Relaxed structures: Fm-3m RbCl(110) on Cmcm TlI(001)

2 cells of RbCl(110) on 2 of TlI(001), with [1-10] along [100]; the film is strained by −0.9% and −1.9% in the plane and +1.0% along its normal. The learned potential PET-MAD placed the film on the substrate, for up to three pairs of terminations. DFT then relaxed up to 6 Å on each side of the interface, with the rest of the substrate held and the rest of the film rigid, and the same atoms of each slab alone.

The interface (16 Cl, 14 I, 16 Rb and 14 Tl atoms), relaxed in r2SCAN+rVV10:
60
Lattice="4.5926 0 0 0 12.8522 0 0 0 50.4" pbc="T T F"
I 2.293 1.526 7.673
Tl 2.289 4.949 7.745
I 4.589 7.952 7.673
Tl 4.585 11.375 7.745
Tl 4.591 1.307 10.26
I 4.589 4.619 10.289
Tl 2.295 7.733 10.26
I 2.293 11.045 10.289
I 2.296 1.752 12.965
Tl 2.296 5.073 12.965
I 0 8.178 12.965
Tl 0 11.499 12.965
Tl 0 1.353 15.573
I 0 4.674 15.573
Tl 2.296 7.779 15.573
I 2.296 11.101 15.573
I 2.296 1.752 18.18
Tl 2.296 5.073 18.18
I 0 8.178 18.18
Tl 0 11.499 18.18
Tl 0.121 1.336 20.787
I 0.002 4.687 20.836
Tl 2.181 7.77 20.79
I 2.308 11.118 20.838
I 2.695 1.631 23.5
Tl 2.175 5.009 23.493
I 4.218 8.05 23.525
Tl 0.135 11.452 23.515
Rb 0.845 1.678 26.433
Cl 1.181 4.885 26.386
Rb 1.608 8.103 26.382
Cl 1.238 11.312 26.371
Cl 3.311 1.668 28.737
Rb 3.489 4.892 28.716
Cl 3.688 8.098 28.733
Rb 3.526 11.309 28.703
Rb 1.205 1.637 31.095
Cl 1.205 4.85 31.095
Rb 1.205 8.063 31.095
Cl 1.205 11.276 31.095
Cl 3.502 1.637 33.434
Rb 3.502 4.85 33.434
Cl 3.502 8.063 33.434
Rb 3.502 11.276 33.434
Rb 1.205 1.637 35.774
Cl 1.205 4.85 35.774
Rb 1.205 8.063 35.774
Cl 1.205 11.276 35.774
Cl 3.502 1.637 38.113
Rb 3.502 4.85 38.113
Cl 3.502 8.063 38.113
Rb 3.502 11.276 38.113
Rb 1.211 1.641 40.474
Cl 1.202 4.855 40.504
Rb 1.211 8.067 40.474
Cl 1.202 11.281 40.504
Cl 3.511 1.636 42.727
Rb 3.496 4.849 42.724
Cl 3.511 8.062 42.727
Rb 3.496 11.275 42.724

The slab of Cmcm TlI(001) alone (14 I and 14 Tl atoms), relaxed in r2SCAN+rVV10:
28
Lattice="4.5926 0 0 0 12.8522 0 0 0 28.8" pbc="T T F"
I 2.293 1.526 6.506
I 4.589 7.952 6.506
Tl 2.289 4.949 6.578
Tl 4.585 11.375 6.578
Tl 4.591 1.307 9.092
I 4.589 4.619 9.122
Tl 2.295 7.733 9.092
I 2.293 11.045 9.122
I 2.296 1.752 11.798
Tl 2.296 5.073 11.798
I 0 8.178 11.798
Tl 0 11.499 11.798
Tl 0 1.353 14.405
I 0 4.674 14.405
Tl 2.296 7.779 14.405
I 2.296 11.101 14.405
I 2.296 1.752 17.013
Tl 2.296 5.073 17.013
I 0 8.178 17.013
Tl 0 11.499 17.013
Tl 0.002 1.294 19.712
I 0.002 4.608 19.681
Tl 2.298 7.723 19.713
I 2.298 11.037 19.681
Tl 2.299 4.953 22.135
Tl 0.002 11.379 22.136
I 2.3 1.554 22.235
I 0.004 7.981 22.236

The strained slab of Fm-3m RbCl(110) alone (16 Cl and 16 Rb atoms), relaxed in r2SCAN+rVV10:
32
Lattice="4.5926 0 0 0 12.8522 0 0 0 30.24" pbc="T T F"
Rb 1.194 1.636 7.019
Cl 1.215 4.851 6.99
Rb 1.196 8.062 7.028
Cl 1.21 11.277 6.99
Cl 3.497 1.638 9.24
Rb 3.505 4.848 9.239
Cl 3.494 8.064 9.247
Rb 3.502 11.276 9.239
Rb 1.205 1.637 11.618
Cl 1.205 4.85 11.618
Rb 1.205 8.063 11.618
Cl 1.205 11.276 11.618
Cl 3.502 1.637 13.958
Rb 3.502 4.85 13.958
Cl 3.502 8.063 13.958
Rb 3.502 11.276 13.958
Rb 1.205 1.637 16.297
Cl 1.205 4.85 16.297
Rb 1.205 8.063 16.297
Cl 1.205 11.276 16.297
Cl 3.502 1.637 18.636
Rb 3.502 4.85 18.636
Cl 3.502 8.063 18.636
Rb 3.502 11.276 18.636
Rb 1.211 1.641 20.998
Cl 1.202 4.855 21.028
Rb 1.211 8.067 20.998
Cl 1.202 11.281 21.028
Cl 3.511 1.636 23.25
Rb 3.496 4.849 23.247
Cl 3.511 8.062 23.25
Rb 3.496 11.275 23.247
